Relaxed structures from a DFT study of interstitial H near the interface of SiO2 on Si(001) (model 2)

They can include metastable forms and reference structures, such as a clean host or a free molecule. Learned potentials proposed many of the starting structures, and made any amorphous part.

A periodic cell (H7O84Si167, charge -1), relaxed in r2SCAN:
258
Lattice="12.1738 0 0 0 12.1738 0 0.0833 -0.0539 29.9199" pbc="T T T"
H 12.132 8.202 0.062
Si 9.047 6.989 0.246
O 7.875 8.078 0.579
Si 7.036 10.784 0.57
Si 4.09 5.271 0.676
Si 0.935 0.437 0.828
H 3.616 1.268 1.085
Si 9.932 3.11 1.075
O 3.87 6.826 1.071
Si 11.167 7.791 1.099
Si 4.998 1.802 1.246
O 8.502 5.778 1.162
O 2.045 11.451 1.174
Si 10.873 11.733 1.245
Si 12.109 4.11 1.285
Si 7.341 8.876 1.939
O 3.011 9.131 1.91
Si 6.184 0.085 2.256
Si 1.131 2.364 2.308
Si 8.765 4.649 2.325
Si 4.768 3.798 2.387
Si 3.555 7.674 2.432
Si 11 9.721 2.44
Si 9.93 1.267 2.497
Si 12.062 6.113 2.489
Si 2.526 10.594 2.478
Si 5.615 8.011 3.51
Si 6.763 4.29 3.583
Si 9.063 9.21 3.625
Si 4.375 11.523 3.633
Si 7.977 0.688 3.665
Si 2.973 3.022 3.675
Si 1.805 6.705 3.721
Si 0.641 10.246 3.836
Si 11.667 1.815 3.896
Si 10.3 5.517 3.875
Si 6.149 6.146 4.921
Si 3.698 1.19 4.991
Si 7.32 2.488 5.022
Si 4.965 9.73 5.021
Si 8.519 11.009 5.029
Si 2.411 4.855 5.054
Si 9.677 7.401 5.083
Si 10.999 3.678 5.162
Si 1.238 8.458 5.182
Si 0.08 12.123 5.152
Si 4.307 5.498 6.321
Si 1.924 0.575 6.437
Si 5.504 1.84 6.375
Si 9.139 3.054 6.434
Si 7.883 6.732 6.42
Si 3.126 9.115 6.412
Si 6.729 10.373 6.416
Si 10.363 11.552 6.419
Si 0.64 4.283 6.495
Si 11.53 7.922 6.468
Si 4.9 3.675 7.73
Si 6.115 0.02 7.756
Si 9.76 1.209 7.769
Si 1.274 2.413 7.782
Si 8.524 4.891 7.772
Si 12.167 6.103 7.829
Si 3.696 7.288 7.756
Si 7.299 8.548 7.787
Si 10.966 9.755 7.812
Si 2.515 10.936 7.794
Si 7.944 0.596 9.121
Si 11.606 1.79 9.126
Si 3.089 3.049 9.129
Si 6.712 4.262 9.132
Si 1.855 6.726 9.136
Si 5.484 7.928 9.145
Si 9.13 9.134 9.143
Si 0.651 10.352 9.136
Si 4.319 11.58 9.144
Si 10.342 5.474 9.163
Si 3.69 1.217 10.508
Si 7.311 2.401 10.474
Si 10.964 3.609 10.47
Si 2.463 4.884 10.47
Si 6.121 6.106 10.485
Si 9.746 7.325 10.502
Si 1.246 8.544 10.521
Si 4.893 9.763 10.507
Si 8.548 10.96 10.504
Si 0.046 12.151 10.525
Si 9.14 2.968 11.822
Si 0.619 4.257 11.796
Si 4.299 5.485 11.826
Si 1.879 0.582 11.889
Si 5.509 1.802 11.879
Si 7.933 6.73 11.864
Si 11.564 7.943 11.866
Si 3.066 9.19 11.877
Si 6.719 10.374 11.854
Si 10.387 11.515 11.881
Si 8.52 4.824 13.11
Si 12.135 6.069 13.142
Si 3.709 7.336 13.147
Si 9.737 1.146 13.222
Si 1.264 2.454 13.154
Si 4.927 3.663 13.192
Si 7.372 8.601 13.225
Si 11 9.729 13.328
Si 6.056 12.133 13.271
Si 2.453 10.953 13.351
Si 1.82 6.732 14.377
Si 11.617 1.808 14.473
Si 3.099 3.046 14.508
Si 10.288 5.417 14.488
Si 5.539 7.958 14.514
Si 7.895 0.52 14.601
Si 6.764 4.261 14.552
Si 9.158 9.16 14.705
Si 0.624 10.352 14.763
Si 4.285 11.508 14.752
Si 2.552 4.982 15.701
Si 10.976 3.595 15.826
Si 6.372 6.204 15.825
Si 7.417 2.427 15.876
Si 9.421 7.113 15.879
Si 12.184 0.144 16.02
Si 3.68 1.288 15.965
Si 1.178 8.351 15.955
Si 4.875 9.573 16.107
Si 8.514 10.98 16.147
O 7.885 6.661 16.449
Si 0.625 4.492 16.975
Si 4.233 6.04 17.028
Si 11.512 7.301 17.12
Si 10.14 0.239 17.245
Si 5.568 1.986 17.209
Si 9.359 2.555 17.227
Si 3.22 8.228 17.271
Si 1.817 0.923 17.359
Si 6.764 9.976 17.519
O 12.145 5.872 17.617
O 5.32 3.348 18.066
O 5.981 0.866 18.305
H 2.194 11.973 18.255
Si 1.477 3.011 18.537
O 11.367 8.132 18.503
O 9.097 3.245 18.716
Si 4.282 4.416 18.702
O 2.977 8.539 18.87
Si 6.034 11.598 19.02
O 2.907 3.621 19.065
O 9.899 10.151 19.244
Si 7.311 8.402 19.299
O 6.243 7.163 19.409
O 8.854 7.818 19.358
Si 10.537 11.63 19.399
Si 10.256 8.618 19.547
O 4.563 11.308 19.653
O 0.487 2.912 19.818
O 12.109 11.629 19.855
O 4.926 4.96 20.083
O 7.127 11.677 20.215
Si 8.897 3.162 20.327
Si 2.91 8.303 20.471
H 7.119 9.188 20.538
O 9.712 0.114 20.627
Si 5.405 6.414 20.599
O 7.907 1.946 20.719
O 2.358 0.011 20.846
O 4.079 7.279 20.948
O 1.431 7.806 20.894
O 10.334 2.918 21.02
O 8.217 4.484 20.976
O 10.97 8.562 20.984
Si 3.666 11.221 20.993
Si 8.172 0.388 21.064
Si 11.918 2.722 21.234
O 3.167 9.707 21.208
Si 0.773 12.057 21.191
Si 12.204 7.804 21.712
O 0.164 1.259 21.771
O 11.703 6.276 21.82
O 6.38 6.134 21.868
O 0.192 3.784 22.349
Si 7.249 4.808 22.253
O 0.644 10.926 22.309
O 4.593 11.605 22.251
H 8.014 0.068 22.476
O 6.23 3.569 22.526
Si 11.966 5.203 22.993
O 0.182 8.538 23.154
O 8.119 5.039 23.605
Si 12.229 10.105 23.555
O 4.813 1.564 23.664
Si 4.579 -0.03 23.774
Si 5.976 2.662 23.847
O 1.052 5.775 23.802
O 10.681 10.542 23.751
O 10.697 5.142 23.967
O 7.337 1.839 24.159
O 3.129 11.82 24.409
Si 9.321 4.696 24.656
O 5.728 11.444 24.665
O 8.178 10.525 24.81
O 9.629 0.472 24.903
O 9.429 3.109 24.94
O 3.238 5.164 24.935
O 0.948 10.418 24.877
O 5.514 3.683 25.015
O 5.605 6.316 24.986
O 6.215 8.871 25.015
Si 9.706 11.013 24.958
Si 8.619 1.73 25.142
Si 1.666 5.378 25.227
Si 6.687 10.371 25.398
Si 4.739 5.027 25.46
Si 2.37 10.91 25.503
O 0.981 3.971 25.676
Si 5.995 7.569 25.937
O 3.289 9.645 25.919
O 9.142 5.503 26.051
O 1.369 6.61 26.24
O 10.326 10.237 26.231
O 7.984 1.536 26.609
O 2.927 2.484 26.6
O 0.481 1.526 26.827
Si 1.379 2.896 26.831
O 7.334 7.246 26.786
O 2.152 11.72 26.877
O 4.796 7.837 26.989
O 6.638 10.528 27.022
O 4.68 5.068 27.073
H 3.621 2.591 27.26
Si 8.236 6.001 27.301
Si 3.702 8.962 27.343
O 12.004 8.479 27.465
Si 1.081 7.411 27.624
Si 11.133 9.868 27.576
Si 0.92 0.209 27.687
O 7.256 4.771 27.722
O 9.87 2.64 27.944
O 12.036 11.179 27.884
O 2.39 8.299 28.012
Si 8.709 1.536 28.058
O 5.396 2.888 28.122
Si 5.725 4.478 28.142
O 1.126 3.652 28.221
O 9.241 0.032 28.347
O 5.472 0.28 28.34
O 4.404 10.027 28.353
Si 5.812 10.856 28.41
O 9.104 6.505 28.58
O 0.866 6.25 28.747
H 10.138 2.964 28.842
O 10.024 9.759 28.776
Si 5.931 1.667 29.061
O 1.313 0.729 29.171
O 7.546 1.806 29.16
Si 1.256 4.77 29.368
Si 9.388 11.099 29.546
O 5.441 5.155 29.571
O 2.837 4.743 29.811

A periodic cell (H7O84Si167, charge -1), relaxed in r2SCAN:
258
Lattice="12.1738 0 0 0 12.1738 0 0.0833 -0.0539 29.9199" pbc="T T T"
H 0.366 8.411 0.232
Si 7.073 10.623 0.5
Si 4.069 5.186 0.66
O 8.162 7.628 0.703
Si 0.918 0.423 0.857
Si 11.394 7.935 1.045
H 3.534 1.188 1.052
O 3.739 6.723 1.058
Si 4.918 1.709 1.192
Si 9.92 3.224 1.179
O 2.009 11.41 1.17
Si 12.152 4.129 1.297
Si 10.879 11.728 1.326
Si 7.471 8.623 1.852
O 2.983 9.073 1.898
Si 8.508 4.831 2.228
Si 6.154 12.136 2.176
Si 1.11 2.349 2.326
Si 4.746 3.704 2.378
Si 3.521 7.607 2.417
Si 9.847 1.274 2.474
Si 12.026 6.142 2.474
Si 11.011 9.719 2.494
Si 2.508 10.541 2.466
Si 5.635 7.898 3.433
Si 7.903 0.632 3.631
Si 6.737 4.181 3.603
Si 9.056 9.13 3.608
Si 4.362 11.455 3.607
Si 2.957 2.973 3.685
Si 10.186 5.453 3.745
Si 1.775 6.665 3.737
Si 11.606 1.826 3.882
Si 0.648 10.228 3.866
Si 6.107 6.056 4.901
Si 3.675 1.124 4.98
Si 7.25 2.403 5.035
Si 9.647 7.309 5.045
Si 4.967 9.636 4.962
Si 8.484 10.95 4.986
Si 10.953 3.7 5.129
Si 2.384 4.809 5.061
Si 0.028 12.115 5.135
Si 1.216 8.417 5.194
Si 4.28 5.442 6.323
Si 1.885 0.541 6.42
Si 5.461 1.758 6.396
Si 9.101 3.01 6.397
Si 7.845 6.67 6.392
Si 11.492 7.854 6.447
Si 3.124 9.058 6.391
Si 6.701 10.311 6.384
Si 10.319 11.506 6.393
Si 0.602 4.24 6.487
Si 9.73 1.171 7.744
Si 4.869 3.617 7.728
Si 1.248 2.375 7.777
Si 8.49 4.839 7.754
Si 12.144 6.058 7.826
Si 3.674 7.238 7.753
Si 7.272 8.491 7.762
Si 10.929 9.7 7.781
Si 2.487 10.886 7.763
Si 6.078 12.116 7.754
Si 7.916 0.55 9.101
Si 11.577 1.744 9.112
Si 3.06 3.006 9.13
Si 6.682 4.217 9.124
Si 10.31 5.428 9.148
Si 1.829 6.686 9.13
Si 5.46 7.886 9.136
Si 9.1 9.089 9.122
Si 0.621 10.3 9.107
Si 4.281 11.522 9.137
Si 3.667 1.168 10.498
Si 7.285 2.356 10.461
Si 10.94 3.567 10.46
Si 2.438 4.846 10.467
Si 6.095 6.067 10.478
Si 9.721 7.286 10.486
Si 1.221 8.508 10.511
Si 4.86 9.715 10.507
Si 8.524 10.916 10.488
Si 12.195 12.102 10.506
Si 9.114 2.93 11.812
Si 0.595 4.221 11.792
Si 4.27 5.455 11.824
Si 6.694 10.34 11.845
Si 1.857 0.534 11.877
Si 5.484 1.762 11.869
Si 7.907 6.702 11.851
Si 11.538 7.91 11.854
Si 3.036 9.152 11.88
Si 10.362 11.472 11.869
Si 1.25 2.412 13.14
Si 8.5 4.799 13.091
Si 12.119 6.044 13.133
Si 9.712 1.106 13.209
Si 4.904 3.629 13.178
Si 3.682 7.305 13.154
Si 7.35 8.572 13.223
Si 10.977 9.692 13.326
Si 6.036 12.1 13.267
Si 2.428 10.916 13.356
Si 11.599 1.766 14.448
Si 1.794 6.712 14.39
Si 3.083 3.012 14.503
Si 6.741 4.247 14.528
Si 10.267 5.404 14.468
Si 5.516 7.935 14.517
Si 7.87 0.496 14.603
Si 9.134 9.137 14.711
Si 0.595 10.317 14.772
Si 4.268 11.477 14.752
Si 2.54 4.954 15.695
Si 10.973 3.574 15.771
Si 6.351 6.179 15.822
Si 7.404 2.43 15.854
Si 9.4 7.086 15.881
Si 12.15 0.117 16.018
Si 3.674 1.258 15.966
Si 1.153 8.323 15.988
Si 4.858 9.547 16.12
Si 8.489 10.961 16.161
O 7.865 6.628 16.45
Si 0.609 4.453 16.947
Si 4.216 6.011 17.035
Si 11.482 7.257 17.147
Si 10.101 0.255 17.249
Si 5.573 1.974 17.199
Si 9.36 2.583 17.185
Si 1.8 0.879 17.34
Si 3.21 8.208 17.301
Si 6.746 9.942 17.55
O 12.122 5.819 17.609
O 5.305 3.307 18.099
O 6.068 0.839 18.247
H 2.163 11.925 18.236
Si 1.456 2.965 18.499
O 9.168 3.356 18.649
O 11.329 8.035 18.562
Si 4.254 4.38 18.703
O 3.012 8.536 18.908
O 2.876 3.582 19.045
Si 6.037 11.604 19.022
O 9.919 10.144 19.183
Si 7.27 8.38 19.357
Si 10.493 11.642 19.405
O 6.245 7.105 19.487
O 8.825 7.839 19.455
Si 10.241 8.623 19.575
O 4.537 11.411 19.622
O 0.457 2.87 19.775
O 12.065 11.675 19.858
O 4.855 4.924 20.106
Si 8.922 3.205 20.246
O 7.075 11.689 20.271
O 7.911 1.975 20.503
Si 2.961 8.353 20.518
Si 5.372 6.353 20.649
H 7.03 9.186 20.577
O 9.658 0.058 20.668
O 2.324 0.026 20.809
Si 8.13 0.465 21.035
O 10.322 2.9 20.994
O 8.255 4.506 20.953
O 4.073 7.265 21.005
O 1.457 7.977 20.975
O 10.966 8.648 21.011
Si 3.672 11.302 20.978
Si 11.909 2.736 21.204
O 3.305 9.755 21.229
Si 0.749 12.091 21.18
O 0.161 1.292 21.791
O 11.789 6.371 21.809
Si 12.211 7.925 21.753
O 6.319 5.992 21.922
O 4.562 11.794 22.225
O 0.199 3.846 22.265
Si 7.353 4.785 22.285
O 0.641 10.95 22.292
H 7.941 0.355 22.483
O 6.614 3.402 22.718
Si 12.059 5.267 22.944
O 0.1 8.633 23.221
O 8.249 5.22 23.568
Si 12.206 10.218 23.582
Si 4.586 0.089 23.768
O 4.925 1.662 23.763
O 1.171 5.761 23.771
O 10.7 10.774 23.808
O 10.82 5.254 23.959
Si 6.119 2.686 24.089
O 3.13 11.966 24.409
Si 9.434 4.788 24.596
O 5.731 11.525 24.619
O 8.193 10.603 24.745
O 9.537 3.177 24.763
O 5.332 6.463 24.8
O 6.153 8.983 24.807
O 7.309 1.888 24.857
O 0.954 10.538 24.878
O 5.541 3.843 25.039
Si 9.698 11.093 25.044
O 3.163 5.06 25.191
O 9.605 0.532 25.273
Si 1.592 5.36 25.268
Si 6.688 10.431 25.296
Si 8.807 1.93 25.491
Si 4.717 5.135 25.495
Si 2.375 11.036 25.491
O 0.86 3.951 25.645
Si 5.903 7.675 25.703
O 3.299 9.766 25.869
O 9.232 5.512 26.03
O 10.291 10.179 26.238
O 1.242 6.596 26.255
O 7.305 7.25 26.353
O 2.807 2.479 26.762
O 0.374 1.553 26.869
Si 1.252 2.933 26.855
O 4.846 7.976 26.888
O 6.655 10.52 26.927
O 2.149 11.821 26.877
O 8.748 2.259 27.071
O 4.901 5.248 27.094
Si 8.287 6.25 27.125
H 3.487 2.894 27.3
Si 3.72 9.056 27.275
O 12.001 8.495 27.523
Si 1.089 7.441 27.638
Si 11.127 9.877 27.583
Si 0.895 0.24 27.703
O 12.037 11.187 27.844
O 7.435 5.07 27.883
O 2.421 8.337 27.911
O 5.65 3.002 28.064
O 5.588 0.326 28.222
O 0.938 3.764 28.183
Si 5.904 4.61 28.179
O 9.109 7.164 28.174
O 4.415 10.113 28.298
Si 5.862 10.885 28.328
O 9.387 0.217 28.539
Si 8.914 1.768 28.599
O 0.954 6.325 28.813
O 10.025 9.829 28.786
Si 5.923 1.706 29.029
O 1.265 0.741 29.196
H 9.631 4.867 29.195
O 7.504 1.769 29.379
O 9.835 2.791 29.445
Si 1.261 4.8 29.37
O 5.476 5.156 29.625
Si 9.423 11.137 29.618
O 2.87 4.631 29.697
O 10.08 5.512 29.756
Si 9.566 7.081 29.766

A periodic cell (H7O84Si167, net moment 1 μB), relaxed in r2SCAN:
258
Lattice="12.1738 0 0 0 12.1738 0 0.0833 -0.0539 29.9199" pbc="T T T"
H 12.094 8.153 0.047
H 11.025 4.743 0.128
Si 9.06 6.924 0.227
Si 7.014 10.731 0.54
Si 4.174 5.256 0.664
O 7.834 7.898 0.686
Si 0.904 0.41 0.811
O 8.594 5.538 0.928
H 3.516 1.235 1.108
Si 12.13 4.242 1.11
O 3.867 6.795 1.063
Si 11.141 7.76 1.099
Si 4.904 1.754 1.22
Si 9.986 2.9 1.181
O 2.021 11.437 1.16
Si 10.889 11.626 1.253
Si 7.3 8.827 1.946
O 2.968 9.098 1.88
Si 6.123 0.035 2.213
Si 8.723 4.579 2.248
Si 1.053 2.36 2.251
Si 4.731 3.752 2.374
Si 3.53 7.651 2.414
Si 9.872 1.06 2.539
Si 12.046 6.107 2.478
Si 10.978 9.652 2.467
Si 2.491 10.56 2.458
Si 5.571 7.997 3.515
Si 2.912 3.012 3.649
Si 6.723 4.26 3.553
Si 9.016 9.181 3.625
Si 4.329 11.489 3.618
Si 7.878 0.62 3.675
Si 1.791 6.679 3.714
Si 10.265 5.46 3.822
Si 0.618 10.218 3.833
Si 11.615 1.811 3.868
Si 6.111 6.119 4.905
Si 3.649 1.17 4.96
Si 7.289 2.465 5.005
Si 4.92 9.71 5.025
Si 8.466 10.966 5.045
Si 2.376 4.832 5.05
Si 9.621 7.344 5.05
Si 0.039 12.11 5.127
Si 10.95 3.653 5.158
Si 1.206 8.429 5.176
Si 4.273 5.47 6.314
Si 1.882 0.561 6.42
Si 5.459 1.825 6.352
Si 9.096 3.027 6.434
Si 7.839 6.697 6.412
Si 11.485 7.881 6.438
Si 3.087 9.089 6.413
Si 6.679 10.341 6.427
Si 10.323 11.537 6.405
Si 0.6 4.264 6.485
Si 6.075 0.007 7.744
Si 4.864 3.652 7.725
Si 9.725 1.187 7.769
Si 1.235 2.394 7.775
Si 8.484 4.866 7.772
Si 12.127 6.081 7.822
Si 3.663 7.263 7.752
Si 7.261 8.516 7.785
Si 10.925 9.725 7.785
Si 2.47 10.918 7.78
Si 7.904 0.579 9.116
Si 11.572 1.772 9.125
Si 3.051 3.032 9.124
Si 6.672 4.242 9.133
Si 1.817 6.707 9.128
Si 5.446 7.905 9.145
Si 9.096 9.115 9.131
Si 0.608 10.328 9.12
Si 4.277 11.566 9.131
Si 10.305 5.454 9.161
Si 3.654 1.199 10.502
Si 7.276 2.383 10.474
Si 10.932 3.593 10.472
Si 2.428 4.868 10.466
Si 6.084 6.089 10.487
Si 9.715 7.311 10.497
Si 1.213 8.53 10.512
Si 4.857 9.75 10.5
Si 8.513 10.94 10.497
Si 12.183 12.128 10.519
Si 9.105 2.954 11.822
Si 0.588 4.244 11.798
Si 4.259 5.475 11.827
Si 1.847 0.56 11.885
Si 5.472 1.786 11.876
Si 7.899 6.724 11.858
Si 11.534 7.932 11.861
Si 3.031 9.18 11.875
Si 6.684 10.361 11.851
Si 10.35 11.498 11.878
Si 1.238 2.435 13.149
Si 8.491 4.82 13.1
Si 12.113 6.065 13.14
Si 9.7 1.129 13.22
Si 4.891 3.651 13.186
Si 3.676 7.329 13.15
Si 7.341 8.593 13.228
Si 10.969 9.715 13.331
Si 6.024 12.121 13.272
Si 2.419 10.938 13.359
Si 1.792 6.732 14.39
Si 11.587 1.788 14.46
Si 3.071 3.031 14.511
Si 6.731 4.263 14.535
Si 10.261 5.421 14.475
Si 5.507 7.952 14.52
Si 7.859 0.512 14.609
Si 9.126 9.158 14.713
Si 0.588 10.339 14.776
Si 4.258 11.494 14.759
Si 2.533 4.975 15.702
Si 10.961 3.593 15.787
Si 6.342 6.196 15.826
Si 7.391 2.442 15.86
Si 9.392 7.106 15.882
Si 12.139 0.137 16.026
Si 3.659 1.276 15.972
Si 1.15 8.342 15.985
Si 4.852 9.562 16.125
Si 8.478 10.977 16.166
O 7.858 6.647 16.446
Si 0.6 4.476 16.96
Si 4.213 6.023 17.044
Si 11.478 7.281 17.141
Si 5.558 1.983 17.206
Si 9.343 2.597 17.197
Si 10.09 0.267 17.259
Si 3.205 8.217 17.303
Si 1.786 0.899 17.351
O 12.113 5.846 17.613
Si 6.742 9.945 17.553
O 5.3 3.319 18.1
O 6.037 0.84 18.25
H 2.152 11.94 18.238
Si 1.447 2.986 18.517
O 11.329 8.084 18.54
O 9.133 3.367 18.657
Si 4.253 4.391 18.715
O 3.004 8.531 18.909
Si 6.021 11.602 19.024
O 2.873 3.598 19.05
O 9.885 10.157 19.199
O 8.83 7.832 19.436
Si 7.275 8.377 19.359
Si 10.474 11.65 19.418
O 6.251 7.104 19.503
Si 10.235 8.636 19.568
O 4.524 11.382 19.617
O 0.454 2.895 19.796
O 12.047 11.67 19.864
O 4.861 4.927 20.116
Si 8.897 3.209 20.257
O 7.058 11.694 20.273
O 7.879 1.984 20.514
Si 2.947 8.337 20.518
H 7.051 9.191 20.576
O 9.637 0.075 20.674
Si 5.376 6.355 20.666
O 2.319 0.029 20.796
Si 8.106 0.472 21.041
O 10.303 2.882 20.982
O 8.244 4.507 20.979
O 4.074 7.268 21.01
O 1.446 7.927 20.96
O 10.967 8.648 20.999
Si 3.654 11.286 20.972
Si 11.887 2.731 21.213
O 3.262 9.746 21.229
Si 0.745 12.088 21.178
Si 12.2 7.901 21.737
O 0.151 1.286 21.789
O 11.739 6.356 21.803
O 6.313 5.995 21.948
O 4.553 11.764 22.218
O 0.143 3.831 22.297
Si 7.359 4.802 22.32
O 0.664 10.944 22.29
H 7.918 0.356 22.489
O 6.626 3.426 22.788
Si 12.042 5.271 22.949
O 0.109 8.612 23.202
O 8.285 5.254 23.578
Si 12.229 10.194 23.567
O 1.194 5.769 23.705
Si 4.601 0.036 23.765
O 4.99 1.596 23.771
O 10.725 10.758 23.791
O 10.855 5.294 24.027
Si 6.141 2.653 24.129
O 3.138 11.955 24.412
Si 9.453 4.806 24.616
O 5.704 11.399 24.609
O 9.555 3.191 24.738
O 8.213 10.681 24.752
O 7.348 1.855 24.878
O 6.362 8.89 24.942
O 0.978 10.49 24.871
O 3.266 5.232 25.044
O 5.64 6.364 24.962
Si 9.738 11.11 25.024
O 5.514 3.755 25.12
O 9.695 0.551 25.246
Si 1.679 5.415 25.191
Si 6.739 10.411 25.333
Si 8.863 1.928 25.467
Si 4.775 5.117 25.524
Si 2.397 10.999 25.478
O 1.002 3.994 25.625
O 3.355 9.747 25.845
Si 6.077 7.619 25.881
O 9.236 5.488 26.072
O 1.291 6.65 26.171
O 10.297 10.171 26.217
O 2.934 2.454 26.586
O 7.4 7.261 26.737
O 0.466 1.577 26.824
Si 1.401 2.926 26.787
O 4.878 7.94 26.916
O 2.146 11.756 26.881
O 6.685 10.559 26.965
O 8.831 2.245 27.052
O 4.77 5.199 27.142
H 3.647 2.687 27.191
Si 8.304 6.036 27.275
Si 3.755 9.037 27.254
O 12.029 8.511 27.491
Si 1.124 7.461 27.566
Si 11.126 9.875 27.563
Si 0.898 0.238 27.663
O 7.343 4.808 27.742
O 11.988 11.225 27.832
O 2.44 8.356 27.888
O 5.441 2.947 28.101
O 1.17 3.714 28.165
Si 5.812 4.533 28.168
O 5.527 0.318 28.254
O 4.426 10.09 28.298
Si 5.847 10.889 28.343
O 9.239 0.117 28.485
O 9.162 6.593 28.535
Si 8.886 1.697 28.555
O 1.028 6.315 28.719
O 10.006 9.772 28.756
Si 5.87 1.692 29.047
O 1.262 0.734 29.165
O 7.463 1.842 29.302
Si 1.425 4.828 29.292
O 9.902 2.554 29.476
O 5.582 5.159 29.635
Si 9.374 11.068 29.581
O 3.006 4.704 29.68
